Relaxed structures: Fm-3m NaF(100) on F-43m TmNiSb(110)

8 cells of NaF(100) on 3 of TmNiSb(110), with [011] along [001]; the film is strained by +2.8% and −3.0% in the plane and +0.2% along its normal. The learned potential PET-MAD placed the film on the substrate, for up to three pairs of terminations. DFT then relaxed up to 6 Å on each side of the interface, with the rest of the substrate held and the rest of the film rigid, and the same atoms of each slab alone.

The interface (64 F, 64 Na, 30 Ni, 30 Sb and 30 Tm atoms), relaxed in r2SCAN+rVV10:
218
Lattice="0 6.2332 0 -13.2227 0 0 0 0 53.76" pbc="T T F"
Sb -11.019 0.06 7.278
Sb -6.612 0.06 7.278
Sb -2.204 0.06 7.278
Tm -11.022 3.171 7.332
Tm -6.614 3.171 7.332
Tm -2.207 3.171 7.332
Ni -8.819 1.489 7.53
Ni -4.411 1.489 7.53
Ni -0.003 1.489 7.53
Tm -8.815 0.003 9.609
Tm -4.407 0.003 9.609
Tm 0 0.003 9.609
Sb -8.817 3.13 9.584
Sb -4.41 3.13 9.584
Sb -0.002 3.13 9.584
Ni -11.02 4.648 9.604
Ni -6.612 4.648 9.604
Ni -2.204 4.648 9.604
Sb -11.019 0 11.853
Sb -6.611 0 11.853
Sb -2.204 0 11.853
Ni -8.815 1.558 11.853
Ni -4.408 1.558 11.853
Ni 0 1.558 11.853
Tm -11.019 3.117 11.853
Tm -6.611 3.117 11.853
Tm -2.204 3.117 11.853
Tm -8.815 0 14.056
Tm -4.408 0 14.056
Tm 0 0 14.056
Sb -8.815 3.117 14.056
Sb -4.408 3.117 14.056
Sb 0 3.117 14.056
Ni -11.019 4.675 14.056
Ni -6.611 4.675 14.056
Ni -2.204 4.675 14.056
Sb -11.019 0 16.26
Sb -6.611 0 16.26
Sb -2.204 0 16.26
Ni -8.815 1.558 16.26
Ni -4.408 1.558 16.26
Ni 0 1.558 16.26
Tm -11.019 3.117 16.26
Tm -6.611 3.117 16.26
Tm -2.204 3.117 16.26
Tm -8.815 0 18.464
Tm -4.408 0 18.464
Tm 0 0 18.464
Sb -8.815 3.117 18.464
Sb -4.408 3.117 18.464
Sb 0 3.117 18.464
Ni -11.019 4.675 18.464
Ni -6.611 4.675 18.464
Ni -2.204 4.675 18.464
Sb -11.019 0 20.668
Sb -6.611 0 20.668
Sb -2.204 0 20.668
Ni -8.815 1.558 20.668
Ni -4.408 1.558 20.668
Ni 0 1.558 20.668
Tm -11.019 3.117 20.668
Tm -6.611 3.117 20.668
Tm -2.204 3.117 20.668
Ni -11.019 4.682 22.846
Sb -8.808 3.11 22.857
Sb -4.408 3.11 22.871
Sb -0.008 3.11 22.857
Ni -6.601 4.68 22.862
Ni -2.214 4.68 22.862
Tm -8.798 6.22 22.876
Tm -4.408 6.232 22.899
Tm -0.017 6.22 22.876
Ni -13.22 1.509 25.036
Ni -8.818 1.509 25.036
Tm -11.019 3.098 25.022
Sb -11.019 0.016 25.056
Sb -6.59 0.033 25.139
Sb -2.225 0.032 25.139
Ni -4.408 1.51 25.113
Tm -6.608 3.12 25.064
Tm -2.208 3.12 25.064
Ni -11.019 4.589 27.028
Ni -6.621 4.616 27.079
Ni -2.194 4.616 27.079
Sb -8.816 3.095 27.263
Sb 0.001 3.095 27.263
Sb -4.408 3.156 27.308
Tm -13.171 6.181 27.302
Tm -8.867 6.181 27.302
Tm -4.407 0.035 27.547
F -12.893 0.065 29.515
F -9.147 0.066 29.515
F -5.767 0.078 29.495
F -3.051 0.078 29.493
Na -11.019 2.009 29.524
Na -7.679 1.798 30.031
Na -1.137 1.797 30.031
Na -7.651 4.657 30.118
Na -1.165 4.656 30.118
Na -11.02 4.767 30.116
Na -4.409 1.786 30.257
Na -4.408 4.617 30.272
F -12.646 3.255 30.491
F -9.393 3.256 30.491
F -6.077 3.204 30.552
F -2.739 3.204 30.552
Na -12.664 0.156 32.624
Na -9.375 0.156 32.624
F -7.706 1.636 32.584
F -4.408 1.639 32.616
F -1.111 1.636 32.584
Na -12.644 3.234 32.62
Na -9.394 3.234 32.62
F -4.408 4.841 32.604
F -11.02 4.879 32.552
F -7.711 4.861 32.567
F -1.105 4.861 32.567
Na -6.063 0.13 32.66
Na -2.753 0.13 32.661
F -11.019 1.649 32.69
Na -6.088 3.238 32.683
Na -2.728 3.237 32.683
F -12.678 0.128 34.924
F -9.361 0.128 34.924
F -6.061 0.13 34.924
F -2.755 0.13 34.925
Na -11.019 1.688 34.929
Na -7.725 1.685 34.911
Na -4.408 1.686 34.926
Na -1.091 1.685 34.911
F -6.063 3.248 34.927
F -2.753 3.248 34.927
F -12.677 3.256 34.914
F -9.362 3.256 34.914
Na -11.019 4.814 34.892
Na -7.723 4.812 34.907
Na -4.408 4.808 34.923
Na -1.093 4.812 34.907
Na -12.672 0.132 37.209
Na -9.367 0.132 37.209
Na -6.061 0.132 37.209
Na -2.755 0.132 37.209
F -11.019 1.69 37.209
F -7.714 1.69 37.209
F -4.408 1.69 37.209
F -1.102 1.69 37.209
Na -12.672 3.249 37.209
Na -9.367 3.249 37.209
Na -6.061 3.249 37.209
Na -2.755 3.249 37.209
F -11.019 4.807 37.209
F -7.714 4.807 37.209
F -4.408 4.807 37.209
F -1.102 4.807 37.209
F -12.672 0.132 39.487
F -9.367 0.132 39.487
F -6.061 0.132 39.487
F -2.755 0.132 39.487
Na -11.019 1.69 39.487
Na -7.714 1.69 39.487
Na -4.408 1.69 39.487
Na -1.102 1.69 39.487
F -12.672 3.249 39.487
F -9.367 3.249 39.487
F -6.061 3.249 39.487
F -2.755 3.249 39.487
Na -11.019 4.807 39.487
Na -7.714 4.807 39.487
Na -4.408 4.807 39.487
Na -1.102 4.807 39.487
Na -12.672 0.132 41.766
Na -9.367 0.132 41.766
Na -6.061 0.132 41.766
Na -2.755 0.132 41.766
F -11.019 1.69 41.766
F -7.714 1.69 41.766
F -4.408 1.69 41.766
F -1.102 1.69 41.766
Na -12.672 3.249 41.766
Na -9.367 3.249 41.766
Na -6.061 3.249 41.766
Na -2.755 3.249 41.766
F -11.019 4.807 41.766
F -7.714 4.807 41.766
F -4.408 4.807 41.766
F -1.102 4.807 41.766
F -12.665 0.136 44.053
F -9.36 0.136 44.053
F -6.054 0.136 44.053
F -2.748 0.136 44.053
Na -11.014 1.694 44.059
Na -7.708 1.694 44.059
Na -4.403 1.694 44.059
Na -1.097 1.694 44.059
F -12.665 3.253 44.053
F -9.36 3.253 44.053
F -6.054 3.253 44.053
F -2.748 3.253 44.053
Na -11.014 4.811 44.059
Na -7.708 4.811 44.059
Na -4.403 4.811 44.059
Na -1.097 4.811 44.059
Na -12.671 0.13 46.334
Na -9.366 0.13 46.334
Na -6.06 0.13 46.334
Na -2.754 0.13 46.334
Na -12.671 3.246 46.334
Na -9.366 3.246 46.334
Na -6.06 3.246 46.334
Na -2.754 3.246 46.334
F -11.017 1.689 46.369
F -7.711 1.689 46.369
F -4.406 1.689 46.369
F -1.1 1.689 46.369
F -11.017 4.806 46.369
F -7.711 4.806 46.369
F -4.406 4.806 46.369
F -1.1 4.806 46.369

The strained slab of Fm-3m NaF(100) alone (64 F and 64 Na atoms), relaxed in r2SCAN+rVV10:
128
Lattice="0 6.2332 0 -13.2227 0 0 0 0 30.24" pbc="T T F"
F -12.678 0.117 7.109
F -9.372 0.117 7.109
F -6.066 0.117 7.109
F -2.761 0.117 7.108
Na -11.025 1.676 7.127
Na -7.72 1.675 7.123
Na -4.415 1.675 7.126
Na -1.109 1.676 7.125
F -12.678 3.234 7.108
F -9.372 3.234 7.109
F -6.067 3.233 7.108
F -2.761 3.234 7.109
Na -11.025 4.792 7.125
Na -7.719 4.791 7.129
Na -4.415 4.792 7.124
Na -1.109 4.793 7.125
Na -12.679 0.118 9.405
Na -9.373 0.118 9.404
Na -6.068 0.119 9.405
Na -2.763 0.119 9.405
F -11.025 1.677 9.409
F -7.72 1.677 9.408
F -4.414 1.678 9.409
F -1.109 1.678 9.409
Na -12.68 3.236 9.404
Na -9.374 3.234 9.405
Na -6.068 3.235 9.404
Na -2.762 3.235 9.405
F -11.025 4.794 9.408
F -7.72 4.794 9.409
F -4.415 4.794 9.409
F -1.109 4.794 9.409
F -12.678 0.121 11.698
F -9.372 0.121 11.698
F -6.067 0.121 11.698
F -2.761 0.121 11.698
Na -11.025 1.678 11.699
Na -7.721 1.679 11.699
Na -4.415 1.679 11.699
Na -1.109 1.68 11.699
F -12.678 3.238 11.698
F -9.372 3.237 11.698
F -6.067 3.237 11.698
F -2.761 3.238 11.698
Na -11.025 4.796 11.698
Na -7.72 4.795 11.699
Na -4.415 4.796 11.698
Na -1.109 4.795 11.699
Na -12.677 0.122 13.988
Na -9.371 0.122 13.988
Na -6.066 0.122 13.988
Na -2.76 0.122 13.988
F -11.024 1.68 13.988
F -7.718 1.68 13.988
F -4.413 1.68 13.988
F -1.107 1.68 13.988
Na -12.677 3.239 13.988
Na -9.371 3.239 13.988
Na -6.066 3.239 13.988
Na -2.76 3.239 13.988
F -11.024 4.797 13.988
F -7.718 4.797 13.988
F -4.413 4.797 13.988
F -1.107 4.797 13.988
F -12.677 0.122 16.266
F -9.371 0.122 16.266
F -6.066 0.122 16.266
F -2.76 0.122 16.266
Na -11.024 1.68 16.266
Na -7.718 1.68 16.266
Na -4.413 1.68 16.266
Na -1.107 1.68 16.266
F -12.677 3.239 16.266
F -9.371 3.239 16.266
F -6.066 3.239 16.266
F -2.76 3.239 16.266
Na -11.024 4.797 16.266
Na -7.718 4.797 16.266
Na -4.413 4.797 16.266
Na -1.107 4.797 16.266
Na -12.677 0.122 18.544
Na -9.371 0.122 18.544
Na -6.066 0.122 18.544
Na -2.76 0.122 18.544
F -11.024 1.68 18.544
F -7.718 1.68 18.544
F -4.413 1.68 18.544
F -1.107 1.68 18.544
Na -12.677 3.239 18.544
Na -9.371 3.239 18.544
Na -6.066 3.239 18.544
Na -2.76 3.239 18.544
F -11.024 4.797 18.544
F -7.718 4.797 18.544
F -4.413 4.797 18.544
F -1.107 4.797 18.544
F -12.67 0.126 20.832
F -9.365 0.126 20.832
F -6.059 0.126 20.832
F -2.753 0.126 20.832
Na -11.019 1.684 20.838
Na -7.713 1.684 20.838
Na -4.407 1.684 20.838
Na -1.102 1.684 20.838
F -12.67 3.243 20.832
F -9.365 3.243 20.832
F -6.059 3.243 20.832
F -2.753 3.243 20.832
Na -11.019 4.8 20.838
Na -7.713 4.8 20.838
Na -4.407 4.8 20.838
Na -1.102 4.8 20.838
Na -12.676 0.12 23.112
Na -9.371 0.12 23.112
Na -6.065 0.12 23.112
Na -2.759 0.12 23.112
F -11.022 1.679 23.148
F -7.716 1.679 23.148
F -4.41 1.679 23.148
F -1.105 1.679 23.148
Na -12.676 3.236 23.112
Na -9.371 3.236 23.112
Na -6.065 3.236 23.112
Na -2.759 3.236 23.112
F -11.022 4.795 23.148
F -7.716 4.795 23.148
F -4.41 4.795 23.148
F -1.105 4.795 23.148
